Relaxed structures from a DFT study of these cases:
- an O vacancy with added 2 H near the interface of amorphous HfO2 on amorphous In2O3
- an O vacancy near the interface of amorphous HfO2 on amorphous In2O3

They can include metastable forms and reference structures, such as a clean host or a free molecule. Learned potentials proposed many of the starting structures, and made any amorphous part.

A periodic cell (H2Hf40In52O157, charge +4), relaxed in r2SCAN:
251
Lattice="11 0 0 0 11 0 0 0 26.2338" pbc="T T T"
O 7.812 3.705 0.014
O 9.562 7.153 0.243
Hf 7.728 8.136 0.196
Hf 5.764 5.398 0.333
O 5.85 9.432 0.331
In 1.879 5.656 0.434
O 0.016 4.588 0.466
O 4.019 6.328 0.496
In 9.842 0.255 0.63
O 1.08 0.882 0.576
O 7.757 0.902 0.749
O 2.749 3.675 1.014
O 2.723 9.714 1.102
In 4.167 8.26 1.172
In 5.755 0.338 1.407
In 0.791 2.922 1.441
O 3.814 1.271 1.613
O 6.734 7.024 1.612
O 8.709 9.341 1.657
In 10.775 8.279 1.79
O 9.953 1.985 1.936
O 1.591 7.221 1.966
In 7.988 2.861 2.058
O 5.66 4.564 2.147
In 2.133 0.179 2.434
O 6.167 2.009 2.646
In 4.234 3.085 2.665
O 1.087 4.773 2.987
O 0.225 10.193 3.032
O 8.338 4.661 3.228
O 4.327 7.533 3.217
In 7.512 9.206 3.29
O 5.668 10.227 3.327
O 1.438 1.956 3.357
In 6.564 5.94 3.429
In 2.501 6.387 3.621
In 10.252 5.358 3.701
O 10.202 7.515 3.792
In 10.364 1.384 3.95
O 8.332 1.928 4.122
O 3.539 4.529 4.216
O 7.162 7.609 4.477
In 6.448 0.964 4.552
O 4.434 2.063 4.585
O 2.675 10.493 4.574
In 1.606 3.61 4.733
In 4.298 9.024 4.71
O 10.483 3.388 4.819
In 0.757 9.35 4.865
O 7.949 10.35 4.981
O 2.296 7.913 5.154
In 8.353 3.62 5.434
O 6.49 5.075 5.417
In 8.932 7.535 5.577
O 10.789 0.391 5.749
O 1.28 5.504 5.724
In 4.905 3.763 5.786
O 9.31 5.533 5.789
In 3.3 0.975 5.917
O 6.726 2.442 6.194
O 5.124 10.794 6.227
O 1.808 2.405 6.516
O 4.683 7.953 6.518
O 10.432 8.788 6.464
In 9.042 10.494 6.681
In 2.731 6.665 6.873
In 6.081 6.393 7.084
In 10.779 5.011 7.174
O 4.259 5.208 7.245
O 7.687 7.885 7.227
O 4.217 2.366 7.377
O 9.574 3.134 7.423
In 0.125 1.657 7.523
In 5.981 1.353 7.793
In 5.691 9.374 7.834
O 7.422 10.788 8.082
O 1.678 5.169 8.277
O 2.057 8.116 8.355
O 10.279 10.925 8.414
In 2.941 3.549 8.489
O 10.309 6.659 8.534
In 0.057 8.785 8.546
O 7.312 5.184 8.607
O 5.882 7.68 9.028
O 4.52 10.959 9.014
In 8.208 7.139 9.152
H 2.532 7.98 9.221
O 1.48 1.962 9.296
In 8.573 3.426 9.345
O 6.549 2.409 9.526
O 10.471 4.126 9.782
O 9.435 8.843 9.819
In 2.673 0.344 9.923
In 0.712 5.775 9.985
In 8.549 10.781 10.033
In 5.943 4.526 10.108
O 3.964 4.102 10.179
O 1.302 9.834 10.477
O 9.24 1.753 10.604
In 5.573 0.922 10.844
O 6.577 10.073 10.769
O 3.306 7.489 10.873
H 0.584 10.339 10.889
In 5.518 8.069 11.048
In 0.268 2.724 11.123
O 7.778 7.295 11.197
O 7.704 4.267 11.305
O 3.64 1.243 11.468
O 0.343 7.043 11.543
O 1.557 4.607 11.577
O 5.552 5.977 11.592
In 3.54 5.427 11.894
In 9.542 8.181 11.935
O 8.955 10.243 12.104
In 1.977 8.227 12.303
O 6.678 1.242 12.52
In 8.229 2.621 12.474
O 0.994 1.541 12.747
O 10.168 3.582 12.815
In 7.38 5.896 12.779
In 2.99 2.36 13.149
In 0.053 5.418 13.086
O 5.788 8.638 13.054
O 4.379 3.885 13.204
In 7.056 10.278 13.202
O 0.132 8.902 13.329
O 9.289 6.663 13.432
O 3.233 9.345 13.457
O 3.168 6.581 13.697
In 10.182 10.744 13.707
O 9.229 1.556 14.038
O 7.255 3.549 14.247
O 1.531 3.924 14.207
O 6.123 6.106 14.494
Hf 0.102 2.571 14.603
Hf 4.507 8.122 14.636
O 3.65 1.107 14.674
O 8.795 9.327 14.662
In 2.251 10.512 14.828
Hf 5.417 4.165 14.927
O 0.526 6.277 14.937
O 6.896 0.315 15.136
O 0.465 0.505 15.176
Hf 10.401 7.962 15.258
Hf 2.357 5.527 15.467
O 1.241 8.794 15.647
Hf 7.966 2.154 15.67
O 9.696 3.589 15.655
O 6.244 8.494 15.662
O 3.566 3.917 15.886
O 3.864 9.723 16.048
Hf 4.931 0.6 16.231
O 9.003 6.486 16.192
O 3.455 7.12 16.233
O 5.92 2.534 16.293
Hf 7.02 6.855 16.49
Hf 8.034 10 16.519
O 9.158 0.75 16.594
O 0.942 2.429 16.564
O 5.763 5.229 16.747
O 9.966 9.153 16.922
Hf 9.356 4.738 17.272
O 1.754 5.071 17.34
Hf 2.349 8.517 17.318
Hf 0.116 0.81 17.456
O 8.077 3.183 17.506
O 6.274 10.742 17.512
O 3.648 1.153 17.631
Hf 2.577 3.147 17.655
O 7.63 8.344 17.736
O 1.47 10.372 17.861
O 0.73 7.468 18.037
Hf 6.302 3.926 18.113
O 7.648 5.59 18.297
O 4.41 3.437 18.546
O 10.607 4.479 18.743
O 8.534 10.295 18.832
O 1.487 1.683 18.944
Hf 10.083 8.621 18.927
O 10.058 1.597 19.038
O 3.187 9.054 19.139
Hf 6.585 9.667 19.159
Hf 1.22 5.84 19.315
Hf 2.929 0.151 19.381
O 5.808 7.848 19.379
O 3.151 6.279 19.536
O 2.126 3.906 19.613
O 9.033 7.263 19.891
O 4.96 10.717 19.923
Hf 0.219 2.963 20.133
O 6.122 4.47 20.126
Hf 7.141 6.422 20.224
O 10.567 9.998 20.286
Hf 8.942 0.606 20.435
Hf 4.089 3.679 20.527
O 0.461 7.512 20.523
Hf 4.019 7.683 20.483
O 7.205 1.828 20.574
O 3.676 1.712 20.776
O 0.286 4.951 21.146
O 7.201 10.273 21.07
O 1.966 10.768 21.217
O 8.439 5.156 21.279
O 9.58 2.51 21.351
Hf 5.63 0.799 21.528
O 5.467 6.666 21.486
Hf 0.88 9.127 21.735
Hf 7.457 3.513 21.846
Hf 9.906 6.555 21.822
O 1.096 2.497 21.981
O 3.2 4.735 21.974
O 7.801 7.607 22.002
O 2.784 8.107 22.012
O 5.374 2.863 22.16
O 9.327 0.155 22.388
O 10.028 8.548 22.615
O 4.279 10.944 22.739
Hf 2.489 1.097 22.815
Hf 8.067 9.578 22.897
Hf 1.327 4.474 22.987
O 0.72 6.521 23.111
O 6.461 4.815 23.192
Hf 10.243 1.82 23.295
Hf 6.438 6.843 23.349
O 6.806 0.357 23.547
O 8.223 2.824 23.543
Hf 4.45 4.412 23.614
O 6.177 8.871 23.655
O 0.834 0.629 23.836
O 3.007 2.843 23.816
O 1.185 9.078 23.81
O 9.31 6.286 23.886
O 4.526 6.466 23.905
O 10.784 3.691 24.012
Hf 2.628 7.34 23.967
O 2.493 5.243 24.505
Hf 5.048 10.339 24.529
Hf 10.492 7.896 24.652
O 8.623 9.032 24.795
O 3.168 0.454 24.857
O 9.378 1.179 25.042
O 3.543 8.911 24.981
Hf 7.441 1.794 25.104
In 9.446 4.779 25.352
O 6.91 6.588 25.358
O 5.03 3.856 25.492
Hf 1.768 10.159 25.521
O 5.509 1.112 25.619
O 1.283 7.366 25.568
In 3.574 2.251 25.873
O 10.892 9.526 26.227

A periodic cell (H2Hf40In52O157, charge +4), relaxed in r2SCAN:
251
Lattice="11 0 0 0 11 0 0 0 26.2338" pbc="T T T"
O 7.736 3.724 0.006
Hf 7.74 8.154 0.233
Hf 5.755 5.389 0.346
In 1.9 5.602 0.342
O 5.849 9.45 0.302
O 9.569 7.171 0.407
O 10.845 4.609 0.535
O 3.993 6.313 0.497
In 9.816 0.293 0.565
O 1.097 0.865 0.577
O 7.735 0.961 0.694
O 2.689 3.662 0.991
In 4.199 8.274 1.103
O 2.585 9.587 1.152
In 5.79 0.325 1.412
In 0.786 2.89 1.539
O 3.817 1.248 1.596
O 6.714 7.056 1.627
O 8.674 9.493 1.609
In 10.821 8.53 1.789
O 9.954 1.934 1.917
In 7.984 2.865 2.027
O 1.195 6.915 2
O 5.662 4.577 2.169
In 10.224 5.683 2.353
In 2.178 0.165 2.453
O 6.157 2.008 2.615
In 4.225 3.073 2.667
O 0.857 4.57 3.058
O 8.483 4.719 3.051
O 4.162 7.544 3.112
O 0.292 10.171 3.083
O 5.761 10.191 3.322
O 1.425 1.882 3.404
In 6.708 5.928 3.398
In 7.662 9.18 3.363
O 9.88 7.524 3.484
In 2.388 6.301 3.607
In 10.304 1.19 3.92
O 8.355 2.017 4.01
O 3.441 4.484 4.172
In 6.504 0.986 4.531
O 7.181 7.6 4.539
O 4.472 2.072 4.568
In 4.35 8.987 4.618
O 2.783 10.5 4.614
In 1.475 3.574 4.798
O 8.1 10.481 4.925
In 0.882 9.428 4.997
O 2.291 7.869 5.07
O 10.563 2.866 5.28
In 8.52 3.623 5.406
O 6.547 5.118 5.352
In 9.116 7.315 5.45
O 10.805 0.141 5.669
In 4.985 3.81 5.68
O 1.308 5.443 5.806
In 3.399 1.003 5.983
O 6.828 2.494 6.101
O 9.272 5.421 6.056
O 5.238 10.899 6.255
O 4.742 8.029 6.468
O 10.535 8.607 6.452
O 1.904 2.357 6.695
In 2.758 6.695 6.804
In 8.954 10.126 6.76
In 6.208 6.512 6.99
In 10.944 1.673 7.123
O 4.336 5.292 7.14
O 7.904 7.974 7.151
O 4.386 2.478 7.325
In 10.817 5.024 7.337
O 9.504 3.152 7.56
In 6.146 1.443 7.734
In 5.56 9.476 7.905
O 2.156 8.237 8.143
O 7.396 10.769 8.133
In 3.187 3.778 8.328
O 1.776 5.252 8.338
O 10.248 10.954 8.308
O 7.327 5.284 8.594
In 0.14 8.839 8.636
O 10.419 6.709 8.669
O 4.43 0.026 8.967
O 5.945 7.748 8.995
H 2.605 8.132 9.005
In 8.277 7.193 9.125
H 0.308 0.899 9.403
In 8.631 3.462 9.416
O 1.054 1.542 9.502
O 6.567 2.446 9.527
O 10.576 4.148 9.815
O 9.411 8.916 9.81
In 2.6 0.157 9.983
In 6.001 4.591 10.095
In 0.837 5.777 10.079
In 8.498 10.811 10.068
O 4.019 4.136 10.156
O 1.312 9.638 10.352
O 9.219 1.761 10.671
In 5.488 0.985 10.784
O 6.468 10.097 10.79
O 3.375 7.38 11.048
In 5.59 8.042 11.091
In 0.221 2.736 11.221
O 7.822 7.316 11.197
O 7.777 4.293 11.277
O 3.544 1.217 11.436
O 0.35 7.056 11.58
O 1.64 4.612 11.683
O 5.644 5.956 11.657
In 9.569 8.247 11.928
In 3.629 5.407 11.989
In 1.877 8.467 12.04
O 8.85 10.261 12.141
O 6.599 1.28 12.467
In 8.173 2.627 12.483
O 0.957 1.587 12.84
In 7.535 5.893 12.775
O 10.133 3.65 12.853
O 4.438 3.735 13.13
In 0.101 5.45 13.129
O 5.76 8.646 13.128
In 2.958 2.338 13.152
In 6.957 10.334 13.178
O 0.129 9.008 13.319
O 9.379 6.748 13.475
O 3.114 9.089 13.545
In 10.135 10.802 13.695
O 9.19 1.604 14.046
O 3.834 6.143 14.099
O 7.182 3.564 14.205
O 1.492 3.962 14.296
O 3.604 1.042 14.635
O 6.522 6.102 14.577
Hf 0.072 2.599 14.654
Hf 4.518 8.092 14.736
O 8.788 9.34 14.708
O 0.716 6.447 14.837
In 2.21 10.466 14.804
Hf 5.356 4.324 14.853
O 6.846 0.357 15.125
O 0.434 0.52 15.2
Hf 10.419 8.013 15.251
Hf 2.4 5.529 15.556
Hf 7.896 2.232 15.657
O 9.644 3.651 15.663
O 1.192 8.86 15.714
O 6.209 8.492 15.803
O 3.551 3.87 15.92
O 3.84 9.761 16.065
Hf 4.891 0.63 16.212
O 5.868 2.62 16.265
O 9.161 6.541 16.285
O 3.362 7.19 16.345
Hf 7.102 6.864 16.482
Hf 8.028 10.075 16.512
O 9.095 0.835 16.589
O 0.863 2.436 16.62
O 5.677 5.363 16.738
O 10.025 9.381 16.937
Hf 9.36 4.747 17.312
Hf 0.054 0.76 17.445
O 1.727 5.064 17.396
Hf 2.278 8.554 17.377
O 8.014 3.235 17.508
O 6.231 10.747 17.494
O 3.633 1.187 17.641
Hf 2.54 3.125 17.669
O 7.799 8.383 17.77
O 1.498 10.424 17.898
Hf 6.222 3.998 18.041
O 0.654 7.496 18.089
O 7.625 5.629 18.268
O 4.373 3.459 18.563
O 10.589 4.474 18.798
O 8.472 10.387 18.835
Hf 9.938 8.632 18.85
O 1.467 1.685 18.971
O 10.041 1.591 19.053
Hf 6.559 9.693 19.144
O 3.172 9.066 19.188
Hf 1.201 5.843 19.35
Hf 2.911 0.17 19.378
O 5.824 7.853 19.356
O 3.139 6.271 19.572
O 2.108 3.903 19.655
O 9.04 7.213 19.914
O 4.956 10.75 19.914
Hf 0.211 2.949 20.135
O 6.118 4.476 20.11
Hf 7.133 6.416 20.217
O 10.505 9.937 20.26
Hf 8.926 0.61 20.443
Hf 4.076 3.695 20.53
Hf 4.021 7.687 20.483
O 7.205 1.824 20.617
O 0.483 7.454 20.604
O 3.665 1.726 20.807
O 7.181 10.257 21.082
O 0.269 4.927 21.194
O 1.932 10.771 21.217
O 8.426 5.149 21.292
O 9.572 2.503 21.378
Hf 5.62 0.806 21.523
O 5.477 6.681 21.492
Hf 0.854 9.116 21.713
Hf 9.905 6.545 21.82
Hf 7.452 3.518 21.852
O 1.085 2.478 21.996
O 3.197 4.746 21.998
O 7.812 7.599 22.022
O 2.791 8.108 22.023
O 5.377 2.876 22.18
O 9.339 0.132 22.394
O 10.034 8.527 22.643
O 4.275 10.929 22.732
Hf 2.491 1.082 22.803
Hf 8.075 9.555 22.888
Hf 1.335 4.453 22.982
O 6.461 4.824 23.217
O 0.706 6.491 23.172
Hf 10.267 1.79 23.277
Hf 6.435 6.853 23.365
O 6.808 0.385 23.54
O 8.27 2.937 23.594
Hf 4.458 4.404 23.62
O 6.176 8.886 23.641
O 0.839 0.602 23.84
O 3.009 2.829 23.814
O 1.186 9.05 23.81
O 9.302 6.256 23.922
O 4.52 6.467 23.907
Hf 2.63 7.343 23.956
O 10.861 3.625 24.08
O 2.496 5.232 24.511
Hf 5.047 10.343 24.521
Hf 10.502 7.85 24.664
O 8.614 8.96 24.792
O 3.165 0.43 24.853
O 9.345 1.182 24.996
O 3.549 8.901 25.013
Hf 7.398 1.797 25.069
In 9.348 4.608 25.19
O 6.885 6.613 25.384
O 4.995 3.855 25.512
Hf 1.76 10.151 25.511
O 5.484 1.111 25.608
O 1.297 7.369 25.597
In 3.548 2.231 25.867
O 10.856 9.555 26.155

A periodic cell (H2Hf40In52O157, charge +4), relaxed in r2SCAN:
251
Lattice="11 0 0 0 11 0 0 0 26.2338" pbc="T T T"
Hf 7.739 8.233 0.213
Hf 5.618 5.531 0.302
O 5.855 9.561 0.269
In 1.861 5.674 0.411
O 9.538 7.243 0.437
In 9.863 0.37 0.553
O 1.14 0.909 0.587
O 10.853 4.695 0.572
O 3.889 6.463 0.566
O 7.775 1.026 0.68
O 2.698 3.727 0.99
O 2.676 9.64 1.171
In 4.332 8.362 1.285
In 5.839 0.431 1.38
In 0.806 2.954 1.526
O 8.695 9.611 1.536
O 3.861 1.325 1.598
O 6.527 7.3 1.634
In 10.758 8.658 1.84
O 9.978 2.013 1.913
In 8.034 2.99 1.975
O 5.663 4.717 2.11
O 1.068 7.04 2.13
In 10.213 5.797 2.438
In 2.232 0.214 2.468
O 6.226 2.133 2.574
In 4.294 3.159 2.628
O 8.403 4.904 2.9
O 0.891 4.669 3.059
O 0.291 10.295 3.139
O 4.125 7.629 3.279
In 7.772 9.266 3.331
O 5.873 10.312 3.278
O 1.433 1.941 3.378
In 6.64 6.084 3.385
O 9.607 7.78 3.511
In 2.336 6.428 3.725
In 10.344 1.334 3.951
O 8.421 2.205 4.012
O 3.526 4.552 4.113
In 6.604 1.088 4.479
O 4.559 2.104 4.527
O 6.918 7.824 4.535
O 2.89 10.524 4.571
In 1.626 3.616 4.724
In 4.62 9.102 4.703
O 8.245 10.596 4.891
In 0.902 9.626 5.065
O 2.126 7.998 5.189
O 10.637 3.108 5.276
In 8.491 3.771 5.442
O 6.555 5.193 5.358
In 8.894 7.569 5.521
O 9.408 5.626 5.583
In 5.001 3.841 5.654
O 10.89 0.371 5.774
O 1.546 5.495 5.787
In 3.552 0.971 5.958
O 6.879 2.527 6.1
O 5.368 10.835 6.213
O 2.068 2.335 6.483
O 4.646 8.097 6.588
O 10.456 8.818 6.597
In 2.842 6.885 6.827
In 9.121 10.492 6.774
In 10.814 5.249 7
In 0.101 2.155 7.124
O 4.236 5.279 7.129
In 6.065 6.472 7.088
O 7.685 7.918 7.185
O 4.469 2.507 7.291
O 9.427 3.44 7.521
In 6.196 1.469 7.727
In 5.668 9.48 8.076
O 7.513 10.842 8.119
In 3.097 3.712 8.21
O 10.238 0.598 8.313
O 1.124 4.179 8.28
O 1.77 7.14 8.539
O 7.226 5.195 8.623
O 10.151 6.526 8.565
In 0.165 8.463 8.69
O 4.33 0.081 8.82
H 9.762 1.069 9.047
O 5.847 7.598 9.007
In 8.168 7.155 9.109
H 0.502 1.057 9.302
In 8.63 3.6 9.43
O 1.234 1.645 9.597
O 6.488 2.365 9.587
O 9.384 8.983 9.661
In 0.872 5.619 9.849
In 2.603 0.098 9.975
O 3.885 4.167 10.051
In 5.896 4.455 10.096
O 1.303 9.572 10.205
In 8.241 10.727 10.241
O 10.306 4.327 10.359
O 6.239 9.94 10.362
O 9.225 1.683 10.523
In 5.417 0.894 10.779
In 5.505 7.934 11.086
O 3.433 7.308 11.221
O 7.802 7.31 11.162
In 0.21 2.705 11.256
O 7.66 4.155 11.328
O 0.352 7.016 11.35
O 3.532 1.049 11.534
O 1.633 4.58 11.627
O 5.638 5.855 11.644
In 9.617 8.159 11.814
In 1.862 8.406 11.943
In 3.61 5.322 11.998
O 6.851 0.901 12.232
O 8.832 10.091 12.151
In 8.172 2.51 12.484
In 7.544 5.829 12.694
O 0.885 1.447 12.831
In 0.07 5.4 12.944
O 10.116 3.554 12.97
O 4.444 3.625 13.086
O 5.734 8.618 13.072
In 2.915 2.267 13.197
O 0.143 8.932 13.25
O 9.394 6.7 13.383
In 7.071 10.133 13.415
O 3.065 9.04 13.516
In 10.229 10.761 13.601
O 9.176 1.476 14.054
O 3.899 6.035 14.119
O 7.108 3.308 14.184
O 1.546 3.81 14.239
O 6.647 5.904 14.545
O 3.614 0.974 14.657
Hf 0.05 2.543 14.661
O 0.722 6.339 14.712
Hf 4.449 8.037 14.691
O 8.798 9.305 14.709
Hf 5.365 4.23 14.827
In 2.201 10.405 14.802
O 6.85 0.301 15.17
O 0.438 0.461 15.219
Hf 10.422 7.918 15.201
Hf 2.39 5.447 15.517
Hf 7.902 2.15 15.7
O 9.612 3.558 15.69
O 6.179 8.387 15.67
O 1.173 8.779 15.698
O 3.559 3.801 15.909
O 3.818 9.695 16.079
Hf 4.889 0.582 16.242
O 9.17 6.467 16.245
O 5.867 2.549 16.315
O 3.323 7.129 16.298
Hf 7.102 6.797 16.426
O 9.126 0.761 16.631
O 0.872 2.417 16.626
Hf 8.073 10.005 16.562
O 5.677 5.312 16.704
O 9.996 9.195 16.943
Hf 9.35 4.698 17.321
O 1.742 5.021 17.375
Hf 2.304 8.521 17.362
Hf 0.085 0.754 17.459
O 8.008 3.184 17.542
O 6.242 10.692 17.504
O 3.626 1.135 17.656
Hf 2.554 3.09 17.674
O 7.67 8.322 17.73
O 1.472 10.364 17.915
Hf 6.219 3.969 18.038
O 0.711 7.44 18.094
O 7.626 5.598 18.252
O 4.377 3.427 18.571
O 10.6 4.458 18.797
O 8.509 10.293 18.838
Hf 10.05 8.591 18.906
O 10.049 1.578 19.046
O 1.477 1.651 18.979
O 3.169 9.015 19.2
Hf 6.567 9.643 19.152
Hf 1.221 5.814 19.35
Hf 2.916 0.128 19.401
O 5.806 7.827 19.413
O 3.165 6.217 19.597
O 2.113 3.877 19.653
O 9.045 7.209 19.899
O 4.957 10.715 19.918
Hf 0.222 2.936 20.137
O 6.118 4.478 20.102
Hf 7.139 6.404 20.214
O 10.551 9.951 20.281
Hf 8.932 0.593 20.427
Hf 4.079 3.694 20.536
Hf 4.021 7.646 20.52
O 7.212 1.816 20.599
O 0.476 7.475 20.584
O 3.676 1.716 20.799
O 7.193 10.256 21.068
O 0.286 4.941 21.193
O 1.958 10.758 21.24
O 9.584 2.5 21.35
O 8.431 5.156 21.305
Hf 5.626 0.797 21.514
O 5.486 6.647 21.541
Hf 0.878 9.114 21.746
Hf 7.458 3.509 21.837
Hf 9.91 6.556 21.833
O 1.097 2.491 22
O 3.21 4.759 22.011
O 7.822 7.611 22.008
O 2.794 8.077 22.058
O 5.382 2.88 22.169
O 9.345 0.142 22.374
O 10.042 8.542 22.647
O 4.282 10.942 22.732
Hf 2.507 1.096 22.815
Hf 8.071 9.576 22.883
Hf 1.346 4.478 23.002
O 6.488 4.804 23.246
O 0.692 6.504 23.188
Hf 10.28 1.802 23.257
Hf 6.494 6.837 23.382
O 6.817 0.37 23.515
O 8.294 2.899 23.537
Hf 4.476 4.413 23.623
O 6.194 8.871 23.662
O 0.855 0.609 23.831
O 3.015 2.854 23.822
O 1.191 9.053 23.835
O 9.277 6.304 23.93
O 4.578 6.455 24.013
Hf 2.658 7.354 24.01
O 10.86 3.645 24.082
O 2.492 5.262 24.537
Hf 5.068 10.363 24.527
Hf 10.507 7.899 24.68
O 8.633 9.012 24.791
O 3.184 0.46 24.863
O 9.371 1.172 24.964
O 3.558 8.94 24.979
Hf 7.435 1.824 25.051
In 9.387 4.669 25.21
O 6.923 6.635 25.426
O 4.964 3.926 25.545
Hf 1.81 10.155 25.535
O 5.504 1.185 25.566
O 1.292 7.403 25.629
In 3.543 2.267 25.872
O 7.812 3.695 26.162
O 10.896 9.603 26.172

A periodic cell (H2Hf40In52O157, charge +4), relaxed in r2SCAN:
251
Lattice="11 0 0 0 11 0 0 0 26.2338" pbc="T T T"
Hf 5.701 5.317 0.266
In 1.903 5.602 0.34
Hf 7.772 8.23 0.26
O 5.859 9.497 0.282
O 9.572 7.198 0.39
O 10.856 4.596 0.479
O 3.996 6.323 0.465
In 9.796 0.286 0.573
O 1.126 0.879 0.58
O 7.72 0.981 0.691
O 2.683 3.682 0.987
In 4.241 8.28 1.098
O 2.636 9.621 1.177
In 5.766 0.354 1.42
In 0.783 2.898 1.546
O 3.808 1.295 1.633
O 8.704 9.558 1.641
O 9.951 1.927 1.915
O 6.812 7.401 1.878
In 10.794 8.587 1.868
In 8.002 2.876 2.014
O 1.151 6.935 1.978
O 5.659 4.634 2.111
In 10.237 5.714 2.255
In 2.174 0.186 2.494
O 6.164 2.047 2.602
In 4.252 3.1 2.728
O 8.492 4.767 2.848
O 0.846 4.585 3.037
O 4.14 7.496 3.062
O 0.304 10.202 3.157
In 7.49 9.043 3.313
O 5.65 10.202 3.314
O 1.388 1.9 3.417
In 6.769 5.889 3.368
O 9.783 7.499 3.431
In 2.348 6.29 3.595
In 10.275 1.218 3.935
O 8.349 2.095 4.039
O 3.444 4.471 4.186
In 6.527 1.028 4.517
In 4.2 8.984 4.52
O 4.541 2.077 4.63
O 7.183 7.493 4.69
O 2.746 10.575 4.658
In 1.48 3.599 4.791
O 7.963 10.423 4.817
O 2.229 7.894 4.959
In 0.889 9.493 5.12
O 10.549 2.917 5.29
O 6.642 4.959 5.264
In 9.205 7.261 5.415
In 8.479 3.59 5.579
O 10.612 0.152 5.724
In 4.996 3.813 5.846
O 1.329 5.504 5.764
In 3.425 1.052 6.046
O 6.815 2.396 6.196
O 9.275 5.427 6.182
O 4.663 8.054 6.323
O 10.441 8.644 6.44
O 1.895 2.365 6.638
O 5.084 10.842 6.566
In 6.253 6.675 6.67
In 8.811 10.037 6.652
In 2.806 6.699 6.811
In 10.947 1.714 7.095
O 4.531 5.458 7.094
O 7.878 7.963 7.232
In 10.926 5.001 7.334
O 4.389 2.513 7.438
O 9.602 3.201 7.652
O 2.274 8.586 7.733
In 6.142 1.276 7.823
O 8.051 0.308 8.044
In 4.299 9.394 8.007
O 1.864 5.098 8.301
O 0.054 0.033 8.377
In 2.911 3.319 8.621
O 7.408 5.343 8.597
O 10.709 6.789 8.591
In 0.43 8.871 8.644
In 8.631 7.09 8.981
O 4.135 0.198 9.163
O 4.843 7.864 9.245
H 0.082 0.418 9.261
O 6.554 2.459 9.539
In 8.583 3.494 9.457
O 1.455 2.097 9.601
O 9.564 9.016 9.67
In 5.929 4.723 9.926
O 10.407 4.412 9.977
In 1.018 5.802 10.068
H 3.538 7.324 10.081
In 8.514 10.875 10.062
O 4.037 4.07 10.206
In 2.406 0.384 10.318
O 6.526 10.271 10.372
O 1.347 9.665 10.52
O 9.291 1.808 10.688
O 2.824 6.998 10.726
In 5.459 1.058 10.846
O 7.86 7.351 10.947
In 5.92 8.301 10.91
In 0.228 2.856 11.187
O 7.595 4.303 11.343
O 5.532 6.171 11.491
O 0.276 7.025 11.585
O 3.607 1.222 11.736
O 1.593 4.567 11.727
In 9.575 8.264 11.822
In 3.633 5.303 11.958
In 1.841 8.377 12.102
O 8.868 10.239 12.095
O 6.696 1.184 12.479
In 8.164 2.658 12.518
In 7.34 5.993 12.669
O 0.859 1.493 12.803
O 10.117 3.624 12.916
O 5.851 8.747 12.961
In 10.942 5.483 13.064
O 4.471 3.797 13.217
In 2.925 2.412 13.293
O 0.106 8.977 13.331
O 9.188 6.791 13.369
O 3.179 9.17 13.42
In 7.122 10.337 13.386
In 10.298 10.893 13.499
O 3.385 6.396 13.79
O 9.178 1.559 14.079
O 7.243 3.551 14.305
O 1.538 3.866 14.278
O 6.144 6.156 14.445
Hf 4.554 8.031 14.551
O 3.595 1.087 14.745
Hf 0.058 2.577 14.659
O 8.819 9.455 14.699
In 2.246 10.458 14.779
Hf 5.423 4.214 14.935
O 0.538 6.338 14.865
O 6.876 0.388 15.221
O 0.46 0.494 15.212
Hf 10.393 8.053 15.222
Hf 2.35 5.548 15.453
O 6.259 8.521 15.589
Hf 7.954 2.197 15.73
O 9.678 3.621 15.71
O 1.231 8.806 15.673
O 3.571 3.932 15.896
O 3.861 9.729 16.038
O 9.038 6.527 16.186
O 3.462 7.142 16.222
Hf 4.915 0.601 16.259
O 5.909 2.585 16.348
Hf 7.052 6.906 16.446
O 0.92 2.448 16.611
Hf 8.068 10.055 16.56
O 9.161 0.799 16.662
O 5.777 5.307 16.734
O 9.976 9.166 16.961
Hf 9.355 4.789 17.305
Hf 2.4 8.543 17.304
O 1.771 5.091 17.358
Hf 0.13 0.799 17.458
O 6.267 10.751 17.546
Hf 2.579 3.159 17.648
O 8.075 3.231 17.566
O 3.658 1.172 17.677
O 7.581 8.375 17.722
O 1.48 10.363 17.911
Hf 6.292 3.989 18.1
O 0.784 7.487 18.08
O 7.652 5.644 18.306
O 4.408 3.485 18.548
O 10.617 4.508 18.768
O 8.547 10.289 18.858
O 1.492 1.678 18.966
Hf 10.152 8.632 18.954
O 10.067 1.595 19.058
O 3.221 9.034 19.156
Hf 6.592 9.668 19.17
Hf 1.254 5.848 19.318
Hf 2.934 0.149 19.387
O 5.823 7.851 19.433
O 2.127 3.903 19.62
O 3.197 6.237 19.605
O 9.058 7.288 19.904
O 4.966 10.723 19.939
Hf 0.224 2.967 20.121
O 6.138 4.493 20.142
Hf 7.157 6.44 20.244
O 10.583 10.007 20.33
Hf 8.948 0.608 20.438
Hf 4.088 3.703 20.513
Hf 4.043 7.677 20.518
O 7.219 1.837 20.601
O 0.487 7.526 20.564
O 3.693 1.733 20.788
O 7.206 10.277 21.088
O 0.299 4.967 21.165
O 1.993 10.76 21.231
O 8.455 5.172 21.304
O 9.583 2.524 21.364
Hf 5.634 0.813 21.52
O 5.502 6.674 21.552
Hf 7.477 3.527 21.848
Hf 9.921 6.578 21.831
Hf 0.897 9.141 21.774
O 1.102 2.496 21.971
O 3.206 4.75 21.98
O 7.83 7.613 22.031
O 2.801 8.101 22.052
O 5.392 2.898 22.173
O 9.328 0.161 22.396
O 10.048 8.553 22.662
O 4.293 10.952 22.739
Hf 2.504 1.099 22.807
Hf 8.084 9.577 22.903
Hf 1.339 4.472 22.964
O 0.687 6.511 23.165
Hf 10.27 1.802 23.273
O 6.502 4.818 23.273
Hf 6.491 6.845 23.416
O 6.815 0.384 23.546
O 8.281 2.921 23.577
Hf 4.465 4.406 23.584
O 6.199 8.881 23.663
O 0.84 0.61 23.809
O 3.006 2.841 23.81
O 1.211 9.059 23.849
O 9.258 6.293 23.928
O 10.851 3.655 24.038
O 4.566 6.453 23.951
Hf 2.662 7.348 23.99
O 2.504 5.246 24.485
Hf 5.063 10.355 24.529
Hf 10.511 7.868 24.694
O 3.164 0.431 24.848
O 8.643 9.022 24.813
O 9.359 1.207 25.008
O 3.574 8.9 25.037
Hf 7.396 1.806 25.071
In 9.336 4.612 25.166
O 4.961 3.816 25.477
O 6.864 6.657 25.509
O 5.473 1.129 25.607
O 1.312 7.359 25.592
Hf 1.782 10.155 25.562
In 3.506 2.222 25.887
O 7.705 3.726 26.191
O 10.885 9.558 26.19
